Relaxed structures: Pm-3m Ti3InN(100) on P4/mmm Ba2Nb5O9(001)

1 cell of Ti3InN(100) on 1 of Ba2Nb5O9(001), with [001] along [100]; the film is strained by −0.2% and −0.2% in the plane and +0.5% along its normal. The learned potential PET-MAD placed the film on the substrate, for up to three pairs of terminations. DFT then relaxed up to 6 Å on each side of the interface, with the rest of the substrate held and the rest of the film rigid, and the same atoms of each slab alone.

The interface (2 Ba, 3 In, 3 N, 5 Nb, 9 O and 9 Ti atoms), relaxed in r2SCAN+rVV10:
31
Lattice="4.1681 0 0 0 4.1681 0 0 0 36" pbc="T T F"
O 2.078 2.077 6.522
Ba 0.007 4.166 6.653
Nb 2.084 2.082 8.499
O 4.167 2.082 8.482
O 2.086 4.165 8.483
O 2.082 2.081 10.473
Ba 0.001 4.167 10.622
O 0 2.082 12.503
O 2.084 4.166 12.503
Nb 2.084 2.082 12.652
Nb 0 2.082 14.612
Nb 2.084 4.165 14.612
O 0 4.165 14.684
O 0 2.082 16.718
O 2.085 4.165 16.718
Nb 2.084 2.081 16.764
Ti 0.001 2.081 18.721
Ti 2.085 4.165 18.721
N 0.001 4.165 19.021
In 2.085 2.081 20.976
Ti 0.001 4.165 21.056
Ti 0.001 2.081 23.124
N 0 4.165 23.139
Ti 2.085 4.164 23.124
In 2.083 2.079 25.23
Ti 0.001 4.162 25.22
N 4.163 4.161 27.262
Ti 0 2.077 27.381
Ti 2.079 4.159 27.384
Ti 4.165 4.16 29.321
In 2.082 2.073 29.512

The strained slab of Pm-3m Ti3InN(100) alone (3 In, 3 N and 9 Ti atoms), relaxed in r2SCAN+rVV10:
15
Lattice="4.1681 0 0 0 4.1681 0 0 0 24" pbc="T T F"
N 0 4.155 6.657
Ti 0 2.071 6.923
Ti 2.085 4.155 6.923
In 2.084 2.071 8.893
Ti 0.001 4.155 8.888
Ti 0.001 2.072 10.988
N 0.002 4.156 10.961
Ti 2.086 4.156 10.988
In 2.084 2.072 13.067
Ti 0.002 4.155 13.058
N 4.164 4.154 15.1
Ti 0.001 2.07 15.218
Ti 2.08 4.152 15.222
Ti 4.167 4.153 17.158
In 2.083 2.066 17.35
